Relaxed structures from a DFT study of CF3C(O)CC(CF3)O adsorbed on Ir(111)

They can include metastable forms and reference structures, such as a clean host or a free molecule. Learned potentials proposed many of the starting structures, and made any amorphous part.

A slab (C5F6Ir150O2), relaxed in rev-vdW-DF2 with the first 100 atoms held:
163
Lattice="13.643 0 0 -6.8215 11.8152 0 0 0 30" pbc="T T F"
Ir 1.364 0.788 6
Ir 4.093 0.788 6
Ir 6.821 0.788 6
Ir 9.55 0.788 6
Ir 12.279 0.788 6
Ir 0 3.151 6
Ir 2.729 3.151 6
Ir 5.457 3.151 6
Ir 8.186 3.151 6
Ir 10.914 3.151 6
Ir -1.364 5.514 6
Ir 1.364 5.514 6
Ir 4.093 5.514 6
Ir 6.822 5.514 6
Ir 9.55 5.514 6
Ir -2.729 7.877 6
Ir 0 7.877 6
Ir 2.729 7.877 6
Ir 5.457 7.877 6
Ir 8.186 7.877 6
Ir -4.093 10.24 6
Ir -1.364 10.24 6
Ir 1.364 10.24 6
Ir 4.093 10.24 6
Ir 6.822 10.24 6
Ir 0 0 8.228
Ir 2.729 0 8.228
Ir 5.457 0 8.228
Ir 8.186 0 8.228
Ir 10.914 0 8.228
Ir -1.364 2.363 8.228
Ir 1.364 2.363 8.228
Ir 4.093 2.363 8.228
Ir 6.822 2.363 8.228
Ir 9.55 2.363 8.228
Ir -2.729 4.726 8.228
Ir 0 4.726 8.228
Ir 2.729 4.726 8.228
Ir 5.457 4.726 8.228
Ir 8.186 4.726 8.228
Ir -4.093 7.089 8.228
Ir -1.364 7.089 8.228
Ir 1.364 7.089 8.228
Ir 4.093 7.089 8.228
Ir 6.821 7.089 8.228
Ir -5.457 9.452 8.228
Ir -2.729 9.452 8.228
Ir 0 9.452 8.228
Ir 2.729 9.452 8.228
Ir 5.457 9.452 8.228
Ir 0 1.575 10.456
Ir 2.729 1.575 10.456
Ir 5.457 1.575 10.456
Ir 8.186 1.575 10.456
Ir 10.914 1.575 10.456
Ir -1.364 3.938 10.456
Ir 1.364 3.938 10.456
Ir 4.093 3.938 10.456
Ir 6.822 3.938 10.456
Ir 9.55 3.938 10.456
Ir -2.729 6.301 10.456
Ir 0 6.301 10.456
Ir 2.729 6.301 10.456
Ir 5.457 6.301 10.456
Ir 8.186 6.301 10.456
Ir -4.093 8.665 10.456
Ir -1.364 8.665 10.456
Ir 1.364 8.665 10.456
Ir 4.093 8.665 10.456
Ir 6.821 8.665 10.456
Ir -5.457 11.027 10.456
Ir -2.729 11.027 10.456
Ir 0 11.027 10.456
Ir 2.729 11.027 10.456
Ir 5.457 11.027 10.456
Ir 1.364 0.788 12.684
Ir 4.093 0.788 12.684
Ir 6.821 0.788 12.684
Ir 9.55 0.788 12.684
Ir 12.279 0.788 12.684
Ir 0 3.151 12.684
Ir 2.729 3.151 12.684
Ir 5.457 3.151 12.684
Ir 8.186 3.151 12.684
Ir 10.914 3.151 12.684
Ir -1.364 5.514 12.684
Ir 1.364 5.514 12.684
Ir 4.093 5.514 12.684
Ir 6.822 5.514 12.684
Ir 9.55 5.514 12.684
Ir -2.729 7.877 12.684
Ir 0 7.877 12.684
Ir 2.729 7.877 12.684
Ir 5.457 7.877 12.684
Ir 8.186 7.877 12.684
Ir -4.093 10.24 12.684
Ir -1.364 10.24 12.684
Ir 1.364 10.24 12.684
Ir 4.093 10.24 12.684
Ir 6.822 10.24 12.684
Ir 5.457 -0.001 14.893
Ir 10.918 -0.001 14.892
Ir -1.358 2.364 14.9
Ir 1.367 2.366 14.915
Ir 4.093 2.364 14.903
Ir 6.823 2.364 14.899
Ir 9.552 2.365 14.899
Ir -2.721 4.729 14.897
Ir 0.012 4.729 14.923
Ir 2.72 4.726 14.921
Ir 5.454 4.727 14.899
Ir 8.187 4.728 14.9
Ir -4.084 7.086 14.904
Ir -1.343 7.076 14.927
Ir 1.368 7.088 14.924
Ir 4.077 7.077 14.926
Ir 6.817 7.086 14.905
Ir -5.454 9.445 14.897
Ir -2.72 9.446 14.901
Ir 0.004 9.449 14.914
Ir 2.724 9.445 14.918
Ir 5.455 9.447 14.894
Ir -6.818 11.81 14.89
Ir -4.092 11.81 14.893
Ir 1.366 11.814 14.897
Ir -0.012 1.544 17.071
Ir 2.742 1.542 17.075
Ir 5.456 1.579 17.085
Ir 8.187 1.581 17.082
Ir 10.919 1.581 17.084
Ir -1.396 3.929 17.072
Ir 1.375 3.866 17.107
Ir 4.121 3.935 17.081
Ir 6.826 3.939 17.084
Ir 9.548 3.942 17.084
Ir -2.728 6.297 17.088
Ir 5.458 6.298 17.089
Ir 8.186 6.299 17.088
Ir -4.098 8.666 17.084
Ir -1.389 8.67 17.082
Ir 1.363 8.74 17.114
Ir 4.123 8.671 17.074
Ir 6.828 8.665 17.083
Ir -5.456 11.02 17.081
Ir -2.728 11.023 17.085
Ir 5.455 11.021 17.083
Ir -0.014 11.06 17.075
Ir 2.747 11.063 17.073
Ir 0.002 6.333 17.208
Ir 2.724 6.297 17.209
C 1.361 6.304 18.895
O 1.191 3.933 19.175
O 1.533 8.674 19.187
C 0.99 5.11 19.6
C 1.737 7.495 19.604
F -1.095 4.61 20.591
F 3.818 7.988 20.604
C 0.119 5.133 20.878
C 2.604 7.463 20.884
F 2.795 6.205 21.339
F -0.074 6.388 21.34
F 0.67 4.395 21.855
F 2.049 8.195 21.863

A slab (C5F6Ir150O2), relaxed in rev-vdW-DF2 with the first 100 atoms held:
163
Lattice="13.643 0 0 -6.8215 11.8152 0 0 0 30" pbc="T T F"
Ir 1.364 0.788 6
Ir 4.093 0.788 6
Ir 6.821 0.788 6
Ir 9.55 0.788 6
Ir 12.279 0.788 6
Ir 0 3.151 6
Ir 2.729 3.151 6
Ir 5.457 3.151 6
Ir 8.186 3.151 6
Ir 10.914 3.151 6
Ir -1.364 5.514 6
Ir 1.364 5.514 6
Ir 4.093 5.514 6
Ir 6.822 5.514 6
Ir 9.55 5.514 6
Ir -2.729 7.877 6
Ir 0 7.877 6
Ir 2.729 7.877 6
Ir 5.457 7.877 6
Ir 8.186 7.877 6
Ir -4.093 10.24 6
Ir -1.364 10.24 6
Ir 1.364 10.24 6
Ir 4.093 10.24 6
Ir 6.822 10.24 6
Ir 0 0 8.228
Ir 2.729 0 8.228
Ir 5.457 0 8.228
Ir 8.186 0 8.228
Ir 10.914 0 8.228
Ir -1.364 2.363 8.228
Ir 1.364 2.363 8.228
Ir 4.093 2.363 8.228
Ir 6.822 2.363 8.228
Ir 9.55 2.363 8.228
Ir -2.729 4.726 8.228
Ir 0 4.726 8.228
Ir 2.729 4.726 8.228
Ir 5.457 4.726 8.228
Ir 8.186 4.726 8.228
Ir -4.093 7.089 8.228
Ir -1.364 7.089 8.228
Ir 1.364 7.089 8.228
Ir 4.093 7.089 8.228
Ir 6.821 7.089 8.228
Ir -5.457 9.452 8.228
Ir -2.729 9.452 8.228
Ir 0 9.452 8.228
Ir 2.729 9.452 8.228
Ir 5.457 9.452 8.228
Ir 0 1.575 10.456
Ir 2.729 1.575 10.456
Ir 5.457 1.575 10.456
Ir 8.186 1.575 10.456
Ir 10.914 1.575 10.456
Ir -1.364 3.938 10.456
Ir 1.364 3.938 10.456
Ir 4.093 3.938 10.456
Ir 6.822 3.938 10.456
Ir 9.55 3.938 10.456
Ir -2.729 6.301 10.456
Ir 0 6.301 10.456
Ir 2.729 6.301 10.456
Ir 5.457 6.301 10.456
Ir 8.186 6.301 10.456
Ir -4.093 8.665 10.456
Ir -1.364 8.665 10.456
Ir 1.364 8.665 10.456
Ir 4.093 8.665 10.456
Ir 6.821 8.665 10.456
Ir -5.457 11.027 10.456
Ir -2.729 11.027 10.456
Ir 0 11.027 10.456
Ir 2.729 11.027 10.456
Ir 5.457 11.027 10.456
Ir 1.364 0.788 12.684
Ir 4.093 0.788 12.684
Ir 6.821 0.788 12.684
Ir 9.55 0.788 12.684
Ir 12.279 0.788 12.684
Ir 0 3.151 12.684
Ir 2.729 3.151 12.684
Ir 5.457 3.151 12.684
Ir 8.186 3.151 12.684
Ir 10.914 3.151 12.684
Ir -1.364 5.514 12.684
Ir 1.364 5.514 12.684
Ir 4.093 5.514 12.684
Ir 6.822 5.514 12.684
Ir 9.55 5.514 12.684
Ir -2.729 7.877 12.684
Ir 0 7.877 12.684
Ir 2.729 7.877 12.684
Ir 5.457 7.877 12.684
Ir 8.186 7.877 12.684
Ir -4.093 10.24 12.684
Ir -1.364 10.24 12.684
Ir 1.364 10.24 12.684
Ir 4.093 10.24 12.684
Ir 6.822 10.24 12.684
Ir 2.732 0.004 14.896
Ir 5.459 0.004 14.9
Ir -1.356 2.36 14.901
Ir 1.371 2.386 14.936
Ir 4.096 2.384 14.922
Ir 6.823 2.365 14.901
Ir 9.556 2.36 14.898
Ir -2.72 4.725 14.899
Ir 0.023 4.714 14.931
Ir 2.734 4.731 14.892
Ir 5.454 4.729 14.902
Ir 8.185 4.724 14.9
Ir -1.358 7.082 14.896
Ir 1.36 7.091 14.886
Ir 4.092 7.082 14.893
Ir 6.804 7.074 14.925
Ir 9.547 7.085 14.901
Ir -2.723 9.448 14.894
Ir 0.01 9.45 14.896
Ir 2.75 9.44 14.93
Ir 5.441 9.435 14.935
Ir 8.183 9.447 14.897
Ir -6.815 11.812 14.9
Ir 1.369 11.809 14.899
Ir 4.1 11.81 14.901
Ir 2.74 1.53 17.077
Ir -0.009 1.556 17.09
Ir 5.473 1.559 17.082
Ir 8.196 1.565 17.085
Ir 10.917 1.574 17.088
Ir -1.375 3.934 17.083
Ir 6.854 3.921 17.076
Ir 9.565 3.935 17.086
Ir -2.724 6.3 17.085
Ir -0.005 6.316 17.072
Ir 2.683 6.33 17.092
Ir 8.206 6.294 17.084
Ir -4.077 8.664 17.082
Ir -1.361 8.663 17.082
Ir 1.349 8.662 17.072
Ir 6.866 8.677 17.077
Ir -5.448 11.022 17.084
Ir -2.72 11.014 17.082
Ir 0.004 11.024 17.084
Ir 2.727 11.041 17.083
Ir 5.47 11.046 17.089
Ir 1.372 3.922 17.174
Ir 4.115 3.883 17.18
Ir 5.515 6.309 17.197
Ir 4.11 8.67 17.169
C 3.76 5.716 18.702
O 1.99 4.122 19.097
C 3.337 4.338 19.127
C 4.719 6.78 19.141
O 4.242 8.056 19.095
F 5.242 3.274 20.18
C 3.926 3.54 20.312
C 5.682 6.691 20.337
F 6.573 7.71 20.289
F 3.292 2.353 20.425
F 6.386 5.544 20.368
F 3.749 4.215 21.471
F 5.001 6.801 21.499

A slab (C5F6Ir150O2), relaxed in rev-vdW-DF2 with the first 100 atoms held:
163
Lattice="13.643 0 0 -6.8215 11.8152 0 0 0 30" pbc="T T F"
Ir 1.364 0.788 6
Ir 4.093 0.788 6
Ir 6.821 0.788 6
Ir 9.55 0.788 6
Ir 12.279 0.788 6
Ir 0 3.151 6
Ir 2.729 3.151 6
Ir 5.457 3.151 6
Ir 8.186 3.151 6
Ir 10.914 3.151 6
Ir -1.364 5.514 6
Ir 1.364 5.514 6
Ir 4.093 5.514 6
Ir 6.822 5.514 6
Ir 9.55 5.514 6
Ir -2.729 7.877 6
Ir 0 7.877 6
Ir 2.729 7.877 6
Ir 5.457 7.877 6
Ir 8.186 7.877 6
Ir -4.093 10.24 6
Ir -1.364 10.24 6
Ir 1.364 10.24 6
Ir 4.093 10.24 6
Ir 6.822 10.24 6
Ir 0 0 8.228
Ir 2.729 0 8.228
Ir 5.457 0 8.228
Ir 8.186 0 8.228
Ir 10.914 0 8.228
Ir -1.364 2.363 8.228
Ir 1.364 2.363 8.228
Ir 4.093 2.363 8.228
Ir 6.822 2.363 8.228
Ir 9.55 2.363 8.228
Ir -2.729 4.726 8.228
Ir 0 4.726 8.228
Ir 2.729 4.726 8.228
Ir 5.457 4.726 8.228
Ir 8.186 4.726 8.228
Ir -4.093 7.089 8.228
Ir -1.364 7.089 8.228
Ir 1.364 7.089 8.228
Ir 4.093 7.089 8.228
Ir 6.821 7.089 8.228
Ir -5.457 9.452 8.228
Ir -2.729 9.452 8.228
Ir 0 9.452 8.228
Ir 2.729 9.452 8.228
Ir 5.457 9.452 8.228
Ir 0 1.575 10.456
Ir 2.729 1.575 10.456
Ir 5.457 1.575 10.456
Ir 8.186 1.575 10.456
Ir 10.914 1.575 10.456
Ir -1.364 3.938 10.456
Ir 1.364 3.938 10.456
Ir 4.093 3.938 10.456
Ir 6.822 3.938 10.456
Ir 9.55 3.938 10.456
Ir -2.729 6.301 10.456
Ir 0 6.301 10.456
Ir 2.729 6.301 10.456
Ir 5.457 6.301 10.456
Ir 8.186 6.301 10.456
Ir -4.093 8.665 10.456
Ir -1.364 8.665 10.456
Ir 1.364 8.665 10.456
Ir 4.093 8.665 10.456
Ir 6.821 8.665 10.456
Ir -5.457 11.027 10.456
Ir -2.729 11.027 10.456
Ir 0 11.027 10.456
Ir 2.729 11.027 10.456
Ir 5.457 11.027 10.456
Ir 1.364 0.788 12.684
Ir 4.093 0.788 12.684
Ir 6.821 0.788 12.684
Ir 9.55 0.788 12.684
Ir 12.279 0.788 12.684
Ir 0 3.151 12.684
Ir 2.729 3.151 12.684
Ir 5.457 3.151 12.684
Ir 8.186 3.151 12.684
Ir 10.914 3.151 12.684
Ir -1.364 5.514 12.684
Ir 1.364 5.514 12.684
Ir 4.093 5.514 12.684
Ir 6.822 5.514 12.684
Ir 9.55 5.514 12.684
Ir -2.729 7.877 12.684
Ir 0 7.877 12.684
Ir 2.729 7.877 12.684
Ir 5.457 7.877 12.684
Ir 8.186 7.877 12.684
Ir -4.093 10.24 12.684
Ir -1.364 10.24 12.684
Ir 1.364 10.24 12.684
Ir 4.093 10.24 12.684
Ir 6.822 10.24 12.684
Ir 0 0.001 14.898
Ir 2.729 0 14.896
Ir 5.46 -0.001 14.892
Ir 12.259 2.347 14.944
Ir 1.36 2.365 14.898
Ir 4.092 2.364 14.896
Ir 6.827 2.36 14.896
Ir 9.564 2.351 14.926
Ir -2.725 4.722 14.903
Ir 0.002 4.724 14.901
Ir 2.726 4.729 14.9
Ir 5.458 4.725 14.897
Ir 8.189 4.721 14.902
Ir -4.089 7.087 14.902
Ir -1.359 7.088 14.903
Ir 1.367 7.108 14.937
Ir 4.092 7.09 14.9
Ir 6.825 7.085 14.896
Ir 0.015 9.445 14.922
Ir 2.73 9.45 14.925
Ir 5.459 9.449 14.891
Ir -5.453 9.45 14.896
Ir -2.724 9.453 14.9
Ir 1.381 11.806 14.915
Ir 4.095 11.813 14.911
Ir 0.02 1.571 17.083
Ir 2.725 1.577 17.083
Ir 5.445 1.582 17.082
Ir 8.146 1.596 17.073
Ir 1.367 3.937 17.087
Ir 4.091 3.941 17.083
Ir 6.816 3.942 17.084
Ir -1.358 3.957 17.091
Ir 9.545 3.954 17.085
Ir -2.728 6.301 17.09
Ir -0.011 6.29 17.09
Ir 2.74 6.287 17.086
Ir 5.462 6.296 17.084
Ir 8.189 6.298 17.084
Ir 4.136 8.64 17.077
Ir -4.088 8.664 17.084
Ir -1.382 8.66 17.082
Ir 6.831 8.658 17.08
Ir -5.45 11.028 17.083
Ir -2.733 11.03 17.083
Ir 2.721 11.029 17.13
Ir 5.502 11.002 17.064
Ir -0.043 11.055 17.063
Ir 10.906 1.568 17.174
Ir 1.379 8.679 17.17
O 10.862 1.211 19.218
O 1.418 9.019 19.219
C 2.721 11.027 19.169
C 10.382 0.165 19.787
C 1.888 10.069 19.788
F 12.41 0.031 20.977
F -0.141 10.198 20.974
C 1.198 10.26 21.162
C 4.248 11.785 21.161
F 3.979 10.582 21.709
F 1.466 11.46 21.715
F 10.727 0.933 22.034
F 1.538 9.294 22.033

A slab (C5F6Ir150O2), relaxed in rev-vdW-DF2 with the first 100 atoms held:
163
Lattice="13.643 0 0 -6.8215 11.8152 0 0 0 30" pbc="T T F"
Ir 1.364 0.788 6
Ir 4.093 0.788 6
Ir 6.821 0.788 6
Ir 9.55 0.788 6
Ir 12.279 0.788 6
Ir 0 3.151 6
Ir 2.729 3.151 6
Ir 5.457 3.151 6
Ir 8.186 3.151 6
Ir 10.914 3.151 6
Ir -1.364 5.514 6
Ir 1.364 5.514 6
Ir 4.093 5.514 6
Ir 6.822 5.514 6
Ir 9.55 5.514 6
Ir -2.729 7.877 6
Ir 0 7.877 6
Ir 2.729 7.877 6
Ir 5.457 7.877 6
Ir 8.186 7.877 6
Ir -4.093 10.24 6
Ir -1.364 10.24 6
Ir 1.364 10.24 6
Ir 4.093 10.24 6
Ir 6.822 10.24 6
Ir 0 0 8.228
Ir 2.729 0 8.228
Ir 5.457 0 8.228
Ir 8.186 0 8.228
Ir 10.914 0 8.228
Ir -1.364 2.363 8.228
Ir 1.364 2.363 8.228
Ir 4.093 2.363 8.228
Ir 6.822 2.363 8.228
Ir 9.55 2.363 8.228
Ir -2.729 4.726 8.228
Ir 0 4.726 8.228
Ir 2.729 4.726 8.228
Ir 5.457 4.726 8.228
Ir 8.186 4.726 8.228
Ir -4.093 7.089 8.228
Ir -1.364 7.089 8.228
Ir 1.364 7.089 8.228
Ir 4.093 7.089 8.228
Ir 6.821 7.089 8.228
Ir -5.457 9.452 8.228
Ir -2.729 9.452 8.228
Ir 0 9.452 8.228
Ir 2.729 9.452 8.228
Ir 5.457 9.452 8.228
Ir 0 1.575 10.456
Ir 2.729 1.575 10.456
Ir 5.457 1.575 10.456
Ir 8.186 1.575 10.456
Ir 10.914 1.575 10.456
Ir -1.364 3.938 10.456
Ir 1.364 3.938 10.456
Ir 4.093 3.938 10.456
Ir 6.822 3.938 10.456
Ir 9.55 3.938 10.456
Ir -2.729 6.301 10.456
Ir 0 6.301 10.456
Ir 2.729 6.301 10.456
Ir 5.457 6.301 10.456
Ir 8.186 6.301 10.456
Ir -4.093 8.665 10.456
Ir -1.364 8.665 10.456
Ir 1.364 8.665 10.456
Ir 4.093 8.665 10.456
Ir 6.821 8.665 10.456
Ir -5.457 11.027 10.456
Ir -2.729 11.027 10.456
Ir 0 11.027 10.456
Ir 2.729 11.027 10.456
Ir 5.457 11.027 10.456
Ir 1.364 0.788 12.684
Ir 4.093 0.788 12.684
Ir 6.821 0.788 12.684
Ir 9.55 0.788 12.684
Ir 12.279 0.788 12.684
Ir 0 3.151 12.684
Ir 2.729 3.151 12.684
Ir 5.457 3.151 12.684
Ir 8.186 3.151 12.684
Ir 10.914 3.151 12.684
Ir -1.364 5.514 12.684
Ir 1.364 5.514 12.684
Ir 4.093 5.514 12.684
Ir 6.822 5.514 12.684
Ir 9.55 5.514 12.684
Ir -2.729 7.877 12.684
Ir 0 7.877 12.684
Ir 2.729 7.877 12.684
Ir 5.457 7.877 12.684
Ir 8.186 7.877 12.684
Ir -4.093 10.24 12.684
Ir -1.364 10.24 12.684
Ir 1.364 10.24 12.684
Ir 4.093 10.24 12.684
Ir 6.822 10.24 12.684
Ir -0.001 0.002 14.904
Ir 1.364 2.363 14.897
Ir 4.095 2.361 14.897
Ir 6.824 2.364 14.898
Ir 9.552 2.363 14.904
Ir 12.266 2.355 14.921
Ir 0.008 4.742 14.894
Ir 2.736 4.73 14.896
Ir 5.461 4.727 14.897
Ir 8.185 4.732 14.887
Ir 10.915 4.722 14.894
Ir -4.08 7.079 14.909
Ir -1.369 7.076 14.932
Ir 1.351 7.082 14.936
Ir 4.093 7.095 14.895
Ir 6.826 7.09 14.905
Ir -5.45 9.446 14.903
Ir -2.726 9.443 14.905
Ir 0.002 9.447 14.903
Ir 2.733 9.457 14.9
Ir 5.458 9.459 14.901
Ir -4.092 11.81 14.899
Ir -1.363 11.811 14.898
Ir 1.369 11.814 14.903
Ir 10.914 0.034 14.953
Ir 8.151 1.547 17.074
Ir 0.026 1.56 17.081
Ir 2.735 1.571 17.083
Ir 5.452 1.574 17.081
Ir -1.29 3.942 17.066
Ir 1.403 3.924 17.065
Ir 4.101 3.941 17.086
Ir 6.815 3.94 17.071
Ir 9.495 3.927 17.107
Ir 2.755 6.302 17.08
Ir 5.455 6.304 17.086
Ir 8.175 6.311 17.074
Ir -4.079 8.643 17.087
Ir -1.37 8.684 17.089
Ir 1.381 8.693 17.087
Ir 4.101 8.666 17.086
Ir 6.816 8.675 17.089
Ir -5.446 11.015 17.089
Ir -2.731 11.025 17.084
Ir -0.006 11.018 17.091
Ir 2.723 11.03 17.094
Ir 5.47 11.024 17.088
Ir 10.918 1.616 17.224
Ir -2.754 6.238 17.205
Ir 0.031 6.33 17.16
C -2.188 4.774 18.757
O 10.741 2.42 19.119
C 10.354 3.744 19.055
O -0.215 6.062 19.206
C -1.135 5.278 19.605
F 8.165 3.388 19.998
C 9.342 4.04 20.183
F 9.07 5.366 20.262
C -0.984 4.899 21.097
F -1.13 3.57 21.257
F 9.805 3.642 21.386
F 0.225 5.246 21.562
F -1.918 5.54 21.832
